Relaxed structures from a DFT study of these cases:
- a Ga vacancy with added 3 H near the interface of amorphous HfO2 on amorphous InGa3Zn2O8
- a Ga vacancy near the interface of amorphous HfO2 on amorphous InGa3Zn2O8

They can include metastable forms and reference structures, such as a clean host or a free molecule. Learned potentials proposed many of the starting structures, and made any amorphous part.

A periodic cell (Ga29H3Hf40In10O160Zn20, charge +2), relaxed in HSE06:
262
Lattice="11 0 0 0 11 0 0 0 25.96" pbc="T T T"
O 8.298 1.459 0.046
Ga 0.913 4.929 0.131
O 0.784 1.473 0.522
Ga 1.944 9.424 0.636
O 4.617 5.728 0.726
O 4.579 10.95 0.726
O 3.489 8.397 0.85
Zn 5.035 1.872 0.898
O 10.4 5.946 0.931
O 0.403 8.36 0.966
In 9.893 2.489 1.13
O 7.96 9.867 1.238
O 1.944 5.764 1.496
Zn 7.618 0.721 1.728
O 7.346 5.881 1.698
Zn 7.224 7.971 1.757
Zn 2.84 4.009 2.006
Zn 5.821 4.684 2.037
In 9.974 9.763 1.981
O 3.424 2.122 2.058
O 1.38 10.484 2.069
Ga 1.684 1.415 2.19
Ga 0.657 6.924 2.27
Ga 4.855 9.993 2.284
O 6.167 2.792 2.436
O 9.595 0.858 2.469
O 1.004 3.263 2.51
In 3.652 6.904 2.464
O 9.127 7.769 2.47
O 9.055 3.765 2.56
Ga 9.066 5.665 2.579
O 5.465 8.221 2.861
O 6.187 0.228 3.015
O 4.191 4.909 3.211
O 1.934 7.964 3.167
O 10.801 5.881 3.535
Zn 4.766 1.794 3.557
Zn 7.728 3.004 3.719
Ga 1.992 9.82 3.74
O 3.748 10.386 3.658
Ga 0.528 4.262 3.999
O 1.416 0.944 4.076
O 10.288 9.745 4.132
O 8.349 6.033 4.356
In 10.311 0.897 4.515
In 9.074 8.015 4.569
Ga 6.999 10.881 4.636
O 3.935 6.901 4.757
Ga 5.675 7.958 4.76
O 7.239 9.095 4.822
O 8.255 1.255 4.92
Ga 3.748 4.885 5.031
O 4.01 2.747 5.07
O 10.605 3.089 5.095
O 1.927 4.696 5.184
O 7.047 3.594 5.463
O 1.868 9.36 5.532
In 2.238 1.823 5.74
Ga 7.527 5.333 5.808
O 5.96 0.729 5.905
O 6.301 6.681 5.944
Ga 3.028 8.031 5.895
O 4.762 8.883 6.257
O 9.975 7.884 6.408
Zn 0.137 9.433 6.393
O 0.026 0.462 6.501
Zn 5.369 3.095 6.465
Ga 7.746 1.747 6.726
Ga 10.717 3.495 6.883
O 4.228 4.665 6.931
Ga 4.832 10.636 6.856
O 3.187 0.451 7.02
Zn 1.979 5.21 7.221
O 1.45 2.89 7.322
O 2.327 7.172 7.311
O 8.387 0.083 7.53
O 8.35 5.41 7.471
O 9.318 2.563 7.619
O 0.036 5.163 7.565
Ga 9.829 6.519 7.59
Zn 5.976 7.622 7.566
Ga 10.057 0.785 8.035
O 6.628 2.606 7.954
O 0.624 9.756 8.416
Ga 2.241 10.611 8.372
O 5.653 10.738 8.495
O 7.443 8.301 8.661
Ga 7.391 10.123 8.783
Ga 4.526 4.834 8.876
O 3.433 9.316 8.939
Zn 2.351 2.564 8.977
O 4.845 6.902 8.959
Ga 3.085 7.41 8.981
H 9.123 8.032 9.146
Zn 5.535 1.598 9.213
In 7.927 4.11 9.209
O 2.699 5.344 9.223
O 10.031 7.619 9.192
O 4.162 2.993 9.473
O 2.405 0.765 9.75
O 6.113 4.902 9.747
O 10.485 0.965 9.761
Ga 0.461 8.705 9.87
H 0.181 3.339 10.231
O 7.864 0.037 10.303
O 1.828 7.556 10.337
O 1.123 3.305 10.426
O 8.462 5.817 10.375
In 6.66 7.022 10.394
Ga 4.241 10.062 10.457
O 8.524 2.922 10.809
Ga 1.891 4.996 10.883
O 5.084 0.748 10.951
O 5.738 9.073 10.978
Zn 1.095 1.072 11.113
Ga 9.145 1.218 11.067
O 8.351 8.415 11.348
In 9.774 6.883 11.452
In 4.141 2.492 11.744
O 0.138 8.774 11.718
Ga 6.734 10.612 11.74
O 3.383 4.434 11.79
O 2.988 9.697 11.797
O 0.512 5.711 11.907
O 6.044 6.572 12.337
Ga 2.002 8.213 12.27
O 10.575 0.822 12.36
O 8.217 9.327 12.459
Zn 7.713 3.232 12.58
O 7.531 1.097 12.721
O 2.536 1.393 12.652
Ga 4.724 5.365 12.661
O 3.349 6.982 12.764
O 5.718 3.592 12.865
Zn 10.042 10.019 12.938
Zn 5.393 8.316 12.984
O 5.517 10.383 13.213
Zn 3.56 10.742 13.309
O 0.849 3.29 13.518
O 9.753 6.955 13.576
O 9.082 4.185 13.683
Hf 0.023 4.977 13.779
H 10.318 7.608 14.009
Hf 1.024 1.466 14.162
O 1.71 8.309 14.211
Hf 6.502 0.657 14.519
O 4.325 5.174 14.523
Zn 8.305 6.425 14.824
Hf 3.24 6.907 14.819
O 10.929 10.485 14.8
O 5.003 7.942 14.883
O 4.78 1.853 14.954
O 2.558 10.772 14.953
Hf 5.619 3.738 15.146
O 1.491 5.658 15.091
O 10.172 1.969 15.155
O 7.336 2.447 15.188
O 7.96 10.548 15.219
O 7.157 5.048 15.593
O 9.963 5.428 15.636
Hf 8.954 3.595 15.747
O 5.3 10.436 15.749
O 2.09 2.086 15.798
Hf 1.338 9.361 15.996
Hf 9.487 0.353 16.073
O 7.88 7.757 16.113
Hf 3.862 0.682 16.406
Hf 6.115 8.732 16.506
O 2.689 7.816 16.614
O 10.876 7.82 16.585
Hf 0.503 5.909 16.889
O 10.899 3.705 17.04
O 5.324 3.881 17.108
O 5.383 7.008 17.448
O 10.416 10.146 17.422
Hf 1.716 2.946 17.508
O 2.482 10.418 17.51
O 8.329 4.05 17.644
O 5.656 1.039 17.677
Hf 9.123 8.297 17.705
O 9.283 1.538 17.761
Hf 6.756 5.474 17.767
O 7.619 9.672 17.829
O 2.104 4.909 17.883
O 3.373 1.927 18.111
O 5.099 9.393 18.244
Hf 3.67 7.928 18.457
O 0.832 1.562 18.637
O 8.187 6.706 18.619
Hf 5.252 2.72 18.838
O 10.676 5.623 18.805
Hf 9.895 3.457 18.852
O 1.644 7.513 19.027
Hf 10.089 0.278 19.17
Hf 6.388 10.829 19.2
Hf 2.642 0.363 19.437
O 6.078 4.65 19.456
O 10.091 8.302 19.512
O 3.788 6.291 19.615
O 6.903 1.99 19.801
Hf 1.713 5.59 19.864
O 4.581 0.84 20.085
O 0.761 3.759 20.131
O 3.186 9.381 20.055
O 0.775 10.602 20.125
O 8.373 10.699 20.086
O 8.831 4.416 20.238
O 9.846 1.951 20.4
Hf 9.42 6.404 20.389
O 4.176 3.354 20.464
Hf 0.923 8.642 20.553
O 6.135 9.721 20.973
O 2.305 1.531 21.18
Hf 4.715 5.245 21.168
O 0.378 6.667 21.246
Hf 7.548 3.199 21.279
O 8.027 7.607 21.26
Hf 0.52 2.273 21.511
O 2.62 5.502 21.687
Hf 8.085 9.562 21.759
Hf 4.373 9.013 21.874
O 10.26 9.343 21.915
Hf 4.211 1.95 22.017
O 6.615 4.858 21.977
O 5.254 7.134 21.974
O 2.321 8.342 22.109
O 9.12 5.654 22.422
O 6.225 2.124 22.537
O 4.213 10.927 22.571
O 8.75 2.778 22.884
O 4.242 3.947 22.896
Hf 7.243 6.617 22.908
O 0.546 3.452 23.102
Hf 1.702 6.688 23.059
O 0.441 0.922 23.292
O 7.179 8.647 23.434
O 8.658 10.746 23.405
Hf 10.649 10.113 23.663
Hf 9.719 4.363 23.812
O 0.517 8.237 24.017
O 4.32 8.913 24.015
O 3.266 1.728 24.083
Hf 7.233 2.177 24.386
O 0.344 5.794 24.448
O 3.182 6.301 24.369
O 5.857 5.938 24.459
Hf 4.051 10.854 24.608
O 6.215 0.304 24.701
Hf 1.36 2.147 24.698
O 8.574 6.647 24.679
Hf 4.245 4.464 24.761
O 8.094 3.981 24.955
Hf 7.554 9.828 25.075
O 2.094 10.434 25.097
O 9.608 9.364 25.301
O 5.576 3.019 25.399
Hf 10.274 7.397 25.365
Hf 4.672 7.451 25.356
O 10.757 3.529 25.517
O 2.424 3.834 25.578
Zn 7.337 5.539 25.78
O 6.357 8.341 25.953

A periodic cell (Ga29H3Hf40In10O160Zn20), relaxed in HSE06:
262
Lattice="11 0 0 0 11 0 0 0 25.96" pbc="T T T"
O 6.278 8.389 -0.001
Ga 0.851 4.851 0.169
O 0.627 1.341 0.386
Ga 1.795 9.353 0.553
O 4.5 5.748 0.718
O 4.285 10.985 0.657
O 0.512 8.056 0.817
O 10.258 5.838 0.934
O 3.435 8.459 0.899
Zn 4.753 1.889 0.99
In 9.74 2.43 1.097
O 7.692 9.966 1.3
Zn 7.278 0.85 1.704
O 1.814 5.498 1.657
O 7.17 5.848 1.697
Zn 7.064 7.96 1.777
In 9.764 9.805 1.828
O 1.018 10.358 1.935
Ga 1.389 1.279 2.14
O 6.206 2.611 2.143
Zn 5.698 4.574 2.084
Ga 4.484 9.768 2.089
O 3.139 2.018 2.184
Ga 0.495 6.758 2.255
O 9.009 7.779 2.331
O 0.575 3.011 2.401
In 3.45 6.758 2.437
O 9.332 0.851 2.469
O 8.882 3.712 2.535
Ga 8.883 5.596 2.521
Zn 2.603 3.836 2.693
O 5.2 8.067 2.849
O 5.754 0.042 2.989
O 1.705 7.835 3.135
O 4.213 4.908 3.36
O 10.581 5.773 3.535
O 3.316 10.154 3.459
Zn 7.543 2.869 3.622
Zn 4.024 0.994 3.704
Ga 1.483 9.637 3.723
Ga 0.152 4.054 3.897
O 10.286 9.623 3.96
O 1.157 0.732 4.074
O 8.17 6.031 4.277
In 10.072 0.771 4.5
In 9.026 7.939 4.479
Ga 6.726 10.634 4.472
O 1.889 4.264 4.558
Ga 5.425 7.857 4.699
O 7.073 8.867 4.658
O 8.011 0.939 4.944
O 3.463 6.895 4.88
O 10.233 2.937 5.031
O 6.605 3.561 5.101
Ga 3.446 5.053 5.155
O 3.675 1.908 5.3
Ga 7.228 5.187 5.562
O 1.595 9.289 5.581
O 5.895 6.422 5.705
O 5.876 0.201 5.998
In 1.891 1.179 6.024
Ga 2.751 8.019 6.13
Zn 5.058 2.888 6.157
O 4.566 8.681 6.325
O 9.681 7.881 6.426
O 10.773 0.28 6.538
Zn 10.988 9.272 6.683
Ga 7.454 1.079 6.771
Ga 10.445 3.362 6.803
O 4.066 4.513 6.821
Ga 4.731 10.354 7.121
O 1.024 2.554 7.322
O 10.572 5.102 7.258
O 7.959 5.178 7.281
Zn 5.646 7.226 7.393
O 3.016 10.964 7.404
O 6.309 2.296 7.565
O 9.078 2.289 7.579
Ga 9.184 6.571 7.647
O 2.057 7.436 7.718
O 8.296 10.732 7.805
Ga 9.925 0.591 8.203
Zn 0.866 5.929 8.344
O 7.366 7.617 8.263
O 5.757 10.356 8.63
In 7.673 3.587 8.657
O 0.371 9.829 8.667
Ga 4.197 4.658 8.755
Ga 7.438 9.386 8.845
O 4.546 6.642 8.872
Ga 2.178 10.31 8.918
Zn 1.762 2.643 9.014
O 3.753 2.865 9.146
O 10.294 6.957 9.091
Zn 5.438 1.535 9.167
Ga 2.855 7.377 9.449
O 5.999 4.599 9.546
O 2.386 5.461 9.611
O 3.452 9.165 9.605
Ga 10.701 8.571 9.932
O 1.94 0.76 9.979
O 9.885 0.989 10.035
O 7.156 2.02 10.078
In 6.335 6.629 10.132
O 8.95 9.274 10.135
O 8.804 4.079 10.507
O 6.45 8.819 10.502
O 1.347 7.849 10.615
H 8.749 5.064 10.683
Ga 4.874 9.885 10.656
O 4.819 0.707 10.77
O 1.135 3.141 10.759
Ga 8.309 0.955 11.022
H 10.607 5.939 11.033
Zn 0.459 0.43 11.131
O 8.204 6.507 11.057
In 3.291 1.981 11.196
Ga 1.889 4.783 11.405
Zn 7.129 3.4 11.544
O 3.569 4 11.703
O 0.031 5.333 11.655
Ga 7.962 8.934 11.669
O 5.113 6.671 11.834
O 0.096 9.629 11.897
In 10.249 3.205 11.998
H 8.027 6.483 12.009
O 7.697 10.704 12.235
O 4.583 9.409 12.395
O 8.328 2.105 12.518
Ga 4.732 5.077 12.527
Ga 1.152 8.093 12.492
O 10.979 1.357 12.8
O 2.142 6.363 12.838
O 2.809 0.968 12.941
O 6.247 4.158 12.982
Zn 5.714 8.048 13.158
O 7.67 7.996 13.175
O 1.303 3.783 13.292
O 10.634 7.427 13.418
Zn 10.431 10.471 13.486
Zn 3.486 10.25 13.624
O 9.741 4.239 13.798
Hf 0.29 5.561 13.874
Hf 7.431 0.855 14.115
Hf 1.55 1.996 14.075
O 2.136 8.658 14.062
O 4.319 5.27 14.374
Zn 8.995 7.513 14.539
O 5.741 2.06 14.714
Hf 3.201 6.955 14.705
O 8.95 10.714 14.725
O 4.964 7.956 14.943
Hf 5.765 4.054 15.047
O 0.572 10.854 15.079
O 8.484 2.164 15.346
O 6.15 10.641 15.274
O 1.685 5.705 15.375
O 3.014 2.451 15.492
O 3.348 10.585 15.535
O 7.354 5.088 15.597
O 10.106 5.973 15.619
O 0.378 2.266 15.722
Hf 9.171 4.116 15.805
Hf 9.962 0.88 16.111
Hf 4.605 1.023 16.11
O 7.988 7.993 16.093
Hf 1.605 9.486 16.147
Hf 6.17 8.884 16.435
O 2.737 7.705 16.596
O 0.022 8.138 16.7
O 5.429 3.951 17.03
Hf 1.828 3.012 17.142
O 10.971 4.146 17.069
Hf 0.703 6.231 17.089
O 5.506 7.181 17.534
O 10.108 10.405 17.497
O 5.939 1.203 17.617
O 8.456 4.278 17.706
Hf 9.147 8.516 17.731
Hf 6.854 5.61 17.814
O 9.532 1.849 17.886
O 3.502 1.9 17.881
O 7.491 9.694 17.917
O 2.171 10.114 17.89
O 2.19 4.844 18.01
O 4.957 9.695 17.951
Hf 3.698 8.076 18.441
O 1.054 1.784 18.53
O 8.255 6.856 18.644
Hf 5.277 2.839 18.806
Hf 10.062 3.659 18.903
O 10.764 5.776 18.913
O 1.666 7.516 18.976
Hf 6.401 10.935 19.224
Hf 10.068 0.427 19.254
Hf 2.667 0.517 19.309
O 6.087 4.753 19.429
O 10.143 8.448 19.536
O 3.842 6.448 19.67
O 6.909 2.092 19.801
Hf 1.78 5.627 19.92
O 4.618 0.939 19.984
O 3.253 9.414 20.091
O 8.36 10.812 20.119
O 0.778 10.792 20.161
O 0.733 3.904 20.316
O 8.853 4.534 20.256
O 4.191 3.446 20.435
Hf 9.464 6.514 20.433
O 9.876 2.088 20.453
Hf 0.973 8.779 20.506
O 6.139 9.761 20.942
O 2.355 1.618 21.126
Hf 4.73 5.327 21.189
Hf 7.59 3.278 21.277
O 0.411 6.803 21.26
O 8.055 7.695 21.306
Hf 0.555 2.302 21.538
O 2.653 5.602 21.744
Hf 8.105 9.635 21.805
Hf 4.365 9.056 21.865
O 10.271 9.486 21.926
Hf 4.201 2.014 21.999
O 6.625 4.917 21.982
O 5.288 7.192 22.005
O 2.276 8.446 22.146
O 6.215 2.158 22.502
O 9.13 5.725 22.459
O 4.217 10.971 22.522
O 8.685 2.827 22.92
O 4.227 3.974 22.899
Hf 7.233 6.687 22.935
O 0.461 3.478 23.131
Hf 1.623 6.774 23.072
O 0.423 0.94 23.233
O 7.196 8.713 23.478
O 8.67 10.755 23.491
Hf 10.66 10.153 23.739
Hf 9.643 4.385 23.86
O 3.154 1.714 24.02
O 0.318 8.206 23.961
O 4.27 8.931 24.009
Hf 7.089 2.214 24.403
O 3.094 6.366 24.399
O 0.3 5.794 24.502
O 5.781 5.973 24.455
Hf 3.916 10.865 24.558
O 6.07 0.317 24.684
Hf 1.258 2.183 24.67
O 8.467 6.592 24.718
Hf 4.13 4.49 24.781
O 8.009 3.948 25.027
O 1.917 10.295 24.959
Hf 7.49 9.955 25.139
Hf 4.624 7.462 25.35
O 5.405 3.011 25.402
Hf 10.181 7.359 25.39
O 10.656 3.497 25.525
O 2.316 3.828 25.459
O 9.596 9.413 25.502
Zn 7.197 5.5 25.793
O 8.201 1.312 25.885

A periodic cell (Ga29H3Hf40In10O160Zn20), relaxed in HSE06:
262
Lattice="11 0 0 0 11 0 0 0 25.96" pbc="T T T"
O 6.258 8.404 0.01
Ga 0.85 4.852 0.168
O 0.63 1.348 0.396
Ga 1.79 9.368 0.562
O 4.495 5.752 0.73
O 4.282 10.993 0.663
O 0.474 8.1 0.843
O 10.262 5.848 0.932
O 3.425 8.465 0.905
Zn 4.758 1.895 0.996
In 9.746 2.441 1.106
O 7.706 9.97 1.293
Zn 7.287 0.855 1.697
O 1.812 5.514 1.653
O 7.17 5.855 1.702
Zn 7.063 7.971 1.775
In 9.776 9.809 1.824
O 1.035 10.378 1.951
Ga 1.397 1.293 2.147
O 6.209 2.626 2.145
Zn 5.69 4.586 2.08
Ga 4.484 9.777 2.092
O 3.145 2.032 2.189
Ga 0.496 6.774 2.255
O 8.999 7.783 2.342
O 0.58 3.026 2.403
In 3.45 6.767 2.447
O 9.336 0.86 2.472
O 8.894 3.731 2.547
Ga 8.882 5.617 2.533
Zn 2.604 3.849 2.698
O 5.199 8.077 2.856
O 5.763 0.054 2.979
O 1.709 7.849 3.136
O 4.211 4.919 3.369
O 10.583 5.793 3.537
O 3.328 10.167 3.473
Zn 7.54 2.89 3.617
Zn 4.034 1.008 3.708
Ga 1.494 9.651 3.731
Ga 0.147 4.071 3.894
O 10.288 9.642 3.961
O 1.163 0.755 4.085
O 8.178 6.047 4.297
In 10.078 0.792 4.502
In 9.028 7.962 4.481
Ga 6.734 10.65 4.463
O 1.884 4.274 4.563
Ga 5.423 7.873 4.705
O 7.072 8.883 4.668
O 8.018 0.956 4.945
O 3.453 6.902 4.891
O 10.239 2.966 5.048
O 6.612 3.572 5.108
Ga 3.441 5.06 5.163
O 3.679 1.944 5.291
Ga 7.223 5.202 5.572
O 1.596 9.299 5.586
O 5.885 6.432 5.707
O 5.866 0.232 5.975
In 1.893 1.237 6.025
Ga 2.74 8.023 6.139
Zn 5.064 2.906 6.163
O 4.559 8.694 6.328
O 9.709 7.911 6.419
O 10.783 0.323 6.55
Zn 10.995 9.316 6.691
Ga 7.441 1.101 6.761
Ga 10.452 3.412 6.814
O 4.063 4.522 6.83
Ga 4.729 10.376 7.1
O 1.035 2.609 7.332
O 7.95 5.204 7.295
O 10.558 5.152 7.296
O 3.02 -0.001 7.391
Zn 5.649 7.248 7.396
O 6.317 2.319 7.571
O 9.092 2.347 7.602
Ga 9.169 6.615 7.62
O 2.043 7.445 7.731
O 8.302 10.778 7.797
Ga 9.918 0.655 8.203
O 7.38 7.671 8.209
Zn 0.844 5.965 8.396
O 5.765 10.4 8.603
In 7.671 3.609 8.68
O 0.401 9.851 8.667
Ga 4.192 4.659 8.759
Ga 7.435 9.424 8.833
O 4.544 6.65 8.872
Ga 2.202 10.335 8.907
Zn 1.772 2.657 9.03
O 10.224 7.021 9.14
Zn 5.47 1.508 9.168
O 3.766 2.862 9.153
Ga 2.86 7.387 9.45
O 5.995 4.613 9.552
O 2.382 5.461 9.62
O 3.462 9.178 9.593
O 1.971 0.772 9.987
O 9.906 1.012 10.042
Ga 10.727 8.667 9.971
O 7.188 2.01 10.078
In 6.318 6.632 10.141
O 8.937 9.338 10.128
H 8.888 6.878 10.187
O 6.426 8.819 10.474
O 8.755 4.119 10.587
O 1.353 7.834 10.61
Ga 4.868 9.878 10.682
O 4.859 0.699 10.792
O 1.116 3.14 10.767
H 8.721 5.08 10.803
O 8.259 6.731 10.922
Ga 8.317 0.896 11.019
Zn 0.487 0.46 11.137
H 10.648 5.971 11.074
In 3.331 1.976 11.198
Ga 1.89 4.772 11.422
Zn 7.127 3.337 11.587
Ga 7.955 8.831 11.65
O 3.572 3.994 11.701
O 0.031 5.319 11.67
O 5.142 6.65 11.851
O 0.103 9.618 11.853
In 10.246 3.174 12.013
O 7.687 10.657 12.225
O 4.535 9.365 12.397
O 8.35 2.054 12.518
Ga 4.742 5.058 12.538
Ga 1.162 8.067 12.491
O 0.001 1.333 12.821
O 2.145 6.346 12.836
O 2.829 0.963 12.938
O 6.216 4.09 13.002
Zn 5.71 8.043 13.179
O 7.634 8.07 13.239
O 1.313 3.775 13.299
O 10.635 7.419 13.413
Zn 10.422 10.436 13.468
Zn 3.471 10.233 13.635
O 9.752 4.2 13.809
Hf 0.277 5.549 13.879
Hf 7.434 0.802 14.106
Hf 1.581 1.995 14.078
O 2.128 8.636 14.064
O 4.311 5.253 14.377
Zn 8.949 7.462 14.509
O 5.753 2.021 14.732
Hf 3.195 6.937 14.711
O 8.949 10.679 14.724
O 4.948 7.937 14.959
Hf 5.732 4.012 15.065
O 0.549 10.791 15.069
O 8.501 2.131 15.338
O 6.142 10.604 15.276
O 1.674 5.688 15.373
O 3.052 2.459 15.492
O 3.322 10.578 15.537
O 7.33 5.045 15.601
O 10.087 5.951 15.613
O 0.431 2.2 15.742
Hf 9.147 4.091 15.804
Hf 9.97 0.847 16.102
Hf 4.613 0.984 16.119
O 7.981 7.936 16.113
Hf 1.591 9.457 16.156
Hf 6.173 8.851 16.437
O 2.73 7.682 16.603
O 0.016 8.105 16.713
Hf 1.841 2.987 17.148
O 5.415 3.939 17.052
O 10.964 4.113 17.054
Hf 0.689 6.199 17.088
O 5.501 7.162 17.549
O 10.106 10.378 17.496
O 5.949 1.188 17.622
O 8.454 4.26 17.715
Hf 9.143 8.488 17.732
Hf 6.85 5.59 17.822
O 9.544 1.828 17.878
O 3.504 1.867 17.881
O 4.951 9.685 17.938
O 7.49 9.671 17.915
O 2.163 10.089 17.897
O 2.18 4.824 18.011
Hf 3.694 8.062 18.443
O 1.063 1.772 18.548
O 8.249 6.833 18.662
Hf 5.276 2.816 18.816
Hf 10.066 3.639 18.903
O 10.761 5.753 18.914
O 1.666 7.5 18.988
Hf 10.069 0.409 19.249
Hf 6.403 10.916 19.219
Hf 2.67 0.494 19.314
O 6.1 4.728 19.446
O 10.138 8.425 19.541
O 3.84 6.425 19.667
O 6.912 2.077 19.807
Hf 1.78 5.612 19.924
O 4.622 0.925 19.986
O 3.261 9.402 20.093
O 8.36 10.795 20.113
O 0.776 10.775 20.166
O 0.736 3.888 20.322
O 8.867 4.516 20.273
O 9.882 2.068 20.446
O 4.187 3.434 20.439
Hf 9.46 6.5 20.441
Hf 0.967 8.763 20.508
O 6.136 9.745 20.934
O 2.361 1.592 21.132
Hf 4.728 5.318 21.193
Hf 7.579 3.276 21.276
O 0.407 6.786 21.267
O 8.054 7.684 21.317
Hf 0.561 2.278 21.531
O 2.653 5.595 21.748
Hf 8.099 9.627 21.802
Hf 4.367 9.049 21.87
O 10.266 9.469 21.928
Hf 4.202 2.004 22.005
O 6.622 4.915 21.992
O 5.279 7.183 22.009
O 2.275 8.438 22.144
O 6.213 2.156 22.509
O 9.123 5.725 22.487
O 4.23 10.965 22.53
O 8.687 2.81 22.909
O 4.225 3.969 22.904
Hf 7.223 6.688 22.948
O 0.472 3.46 23.126
Hf 1.623 6.769 23.074
O 0.422 0.932 23.237
O 7.156 8.725 23.465
O 8.664 10.747 23.485
Hf 10.655 10.147 23.735
Hf 9.661 4.354 23.839
O 3.159 1.709 24.022
O 0.333 8.208 23.973
O 4.255 8.926 24.016
Hf 7.09 2.223 24.407
O 3.088 6.361 24.407
O 0.292 5.791 24.498
O 5.773 5.974 24.466
Hf 3.921 10.862 24.564
O 6.077 0.322 24.699
Hf 1.264 2.172 24.674
O 8.435 6.673 24.741
Hf 4.128 4.49 24.782
O 8.011 3.974 24.997
O 1.919 10.309 24.969
Hf 7.488 9.944 25.131
O 5.41 3.017 25.407
Hf 10.179 7.36 25.389
Hf 4.613 7.461 25.36
O 10.658 3.496 25.523
O 2.315 3.825 25.462
O 9.595 9.423 25.492
Zn 7.211 5.515 25.796
O 8.208 1.345 25.893
